Relaxed surfaces of Cs3H2I (P-3m1)

Miller indices refer to the conventional cell with roughly a = 4.7 Å, c = 11.8 Å. A slab's termination, or an adsorbate's site, needn't be the most stable one. Unless it was free, the lattice is the bulk crystal's, which may come from another functional.

A (01-12) slab (15 Cs, 10 H and 5 I atoms), relaxed in r2SCAN+rVV10:
30
Lattice="4.7839 0 0 0 14.3526 0 0 0 30.5862" pbc="T T F"
Cs 2.392 7.739 8.115
I 0 4.788 8.172
H 0 9.933 8.517
Cs 2.392 12.116 8.704
Cs 2.392 1.955 8.819
H 0 14.24 8.958
Cs 0 10.13 11.62
I 2.392 7.237 11.794
H 2.392 12.272 11.846
H 2.392 2.22 12.016
Cs 0 4.364 12.01
Cs 0 0.054 12.057
Cs 2.392 12.448 15.081
H 0 0.24 15.289
Cs 2.392 2.392 15.293
H 0 4.543 15.297
I 0 9.568 15.293
Cs 2.392 6.688 15.505
Cs 0 4.73 18.53
Cs 0 0.42 18.576
H 2.392 2.564 18.571
H 2.392 6.864 18.74
I 2.392 11.9 18.792
Cs 0 9.006 18.966
H 0 4.896 21.629
Cs 2.392 2.828 21.767
Cs 2.392 7.02 21.882
H 0 9.204 22.07
I 0 14.348 22.414
Cs 2.392 11.398 22.471

A (01-13) slab (30 Cs, 20 H and 10 I atoms), relaxed in r2SCAN+rVV10:
60
Lattice="9.5679 0 0 -2.392 17.0827 0 0 0 30.591" pbc="T T F"
Cs 7.175 16.759 8.317
Cs 7.173 12.602 8.525
Cs 2.392 12.983 8.635
H -0.237 14.852 8.614
H 5.019 14.854 8.617
I 0.079 9.881 9.206
I 4.703 9.872 9.198
Cs 7.181 7.297 10.401
Cs 2.385 7.235 10.451
H -0.016 5.253 11.046
H 4.799 5.293 11.04
H 0.004 1.006 11.118
Cs 2.447 3.208 11.326
Cs 7.123 3.217 11.331
Cs 0.123 15.91 11.524
Cs 4.66 15.913 11.525
H 4.78 1.143 11.641
I 7.176 13.135 12.189
I 2.391 13.06 12.385
Cs -0.022 10.309 13.017
Cs 4.805 10.31 13.006
H 7.171 8.18 13.441
H 2.397 8.18 13.451
Cs 4.789 6.078 14.043
Cs -0.005 6.073 14.053
H 2.378 3.942 14.351
H 7.191 3.939 14.365
Cs 0 1.755 14.479
Cs 4.784 1.81 14.682
I 0 16.077 15.296
I 4.784 16.077 15.296
Cs 7.176 13.262 15.909
Cs 2.392 13.317 16.112
H 0.014 11.13 16.24
H 4.769 11.133 16.226
Cs 2.397 8.999 16.538
Cs 7.171 8.993 16.548
H -0.005 6.892 17.14
H 4.789 6.892 17.15
Cs 2.414 4.763 17.574
Cs 7.155 4.762 17.585
I 0.001 2.012 18.206
I 4.784 1.937 18.402
H 7.18 13.929 18.95
Cs -0.123 16.245 19.067
Cs 4.908 16.242 19.066
Cs -0.055 11.864 19.265
Cs 4.837 11.855 19.26
H 2.408 9.819 19.545
H 2.388 14.066 19.473
H 7.161 9.779 19.552
Cs 0.007 7.837 20.14
Cs 4.779 7.775 20.191
I 2.313 5.191 21.385
I 7.257 5.2 21.393
H 2.629 0.22 21.977
H 6.941 0.218 21.974
Cs 0 2.089 21.956
Cs 4.787 2.47 22.066
Cs 2.393 15.396 22.274

A (01-11) slab (24 Cs, 16 H and 8 I atoms), relaxed in r2SCAN+rVV10:
48
Lattice="9.5679 0 0 -2.392 12.4299 0 0 0 32.0044" pbc="T T F"
Cs -0.001 0.479 8.546
H 2.127 2.241 9.351
H 7.426 2.211 9.352
Cs 4.798 3.853 9.464
I 2.529 6.956 9.737
I 7.077 7.091 9.748
Cs -0.033 4.312 9.888
Cs 0.133 9.752 10.512
Cs 4.686 9.804 10.722
H 7.2 11.736 11.308
H 2.369 11.678 11.711
Cs 2.445 1.342 12.235
Cs 7.114 1.35 12.252
H 4.794 3.439 12.738
H -0.019 3.463 12.918
Cs 2.441 5.477 13.355
Cs 7.118 5.523 13.35
I 0.013 8.318 13.865
I 4.76 8.33 14.1
Cs 7.194 11.17 14.512
Cs 2.36 11.148 14.741
H 2.353 0.708 15.44
H 7.207 0.685 15.432
Cs -0.009 2.771 16.023
Cs 4.793 2.753 15.982
H 2.431 4.816 16.565
H 7.145 4.839 16.573
Cs 0.032 6.805 17.264
Cs 4.766 6.784 17.492
I 7.2 9.623 17.905
I 2.379 9.636 18.14
Cs 2.343 0.047 18.65
Cs 7.234 0.001 18.654
H 4.803 2.061 19.086
H -0.01 2.085 19.266
Cs 2.339 4.181 19.769
Cs 7.238 4.173 19.753
H 0.023 6.275 20.293
H 4.76 6.217 20.696
Cs 7.273 8.149 21.282
Cs 2.259 8.202 21.492
Cs 4.817 1.212 22.117
I 4.882 10.862 22.256
I -0.137 10.998 22.268
Cs -0.014 1.671 22.54
H 2.657 3.282 22.654
H 6.926 3.313 22.653
Cs 4.785 5.045 23.458

A (11-21) slab (30 Cs, 20 H and 10 I atoms), relaxed in r2SCAN+rVV10:
60
Lattice="12.658 0 0 -5.4241 15.6593 0 0 0 28.0983" pbc="T T F"
Cs -5.115 15.01 8.4
I 2.915 9.817 8.797
Cs -0.649 11.305 8.848
Cs 2.314 3.655 8.892
I 5.668 1.83 8.977
H -2.982 13.254 9.024
H 0.005 5.228 9.214
Cs 6.053 7.824 9.873
Cs 3.295 15.559 9.895
H 5.801 13.775 10.376
H 0.725 1.446 10.559
Cs 10.466 4.104 10.592
H 8.132 5.959 10.766
Cs 0.423 7.618 10.883
Cs 8.146 11.628 10.998
H -2.05 9.771 11.088
Cs -2.116 15.351 11.164
I 0.938 13.303 11.549
I 3.642 5.717 11.674
Cs 4.186 11.511 11.946
Cs 6.772 3.721 12.179
H 9.298 1.582 12.355
H 6.541 9.462 12.548
Cs 6.464 15.414 12.902
Cs 9.154 7.591 13.004
H -1.182 5.516 13.188
Cs 1.166 3.505 13.408
H -3.82 13.33 13.412
Cs -1.362 11.249 13.701
I 1.919 9.355 13.954
I 4.411 1.607 14.144
Cs 2.268 15.372 14.397
Cs 5.164 7.456 14.69
H 4.726 13.291 14.686
H 7.511 5.446 14.91
Cs 9.834 3.37 15.095
Cs 7.1 11.207 15.196
H -0.211 1.5 15.55
H -2.968 9.38 15.744
Cs -0.442 7.241 15.919
Cs -3.28 15.11 16.153
I 2.688 5.244 16.425
I -0.033 13.318 16.549
Cs 3.022 11.27 16.934
H 8.38 1.191 17.011
Cs 5.418 14.993 17.1
Cs 5.907 3.344 17.215
H 10.856 5.002 17.333
Cs 8.522 6.858 17.506
H 5.605 9.516 17.539
H 7.763 12.846 17.722
Cs 0.277 3.138 18.225
Cs -2.389 11.062 18.203
H 6.325 5.733 18.885
I 0.662 9.132 19.121
H 3.888 13.367 19.074
Cs 4.016 7.307 19.207
Cs 1.554 15.316 19.25
I 3.415 1.145 19.301
Cs 6.02 11.611 19.698
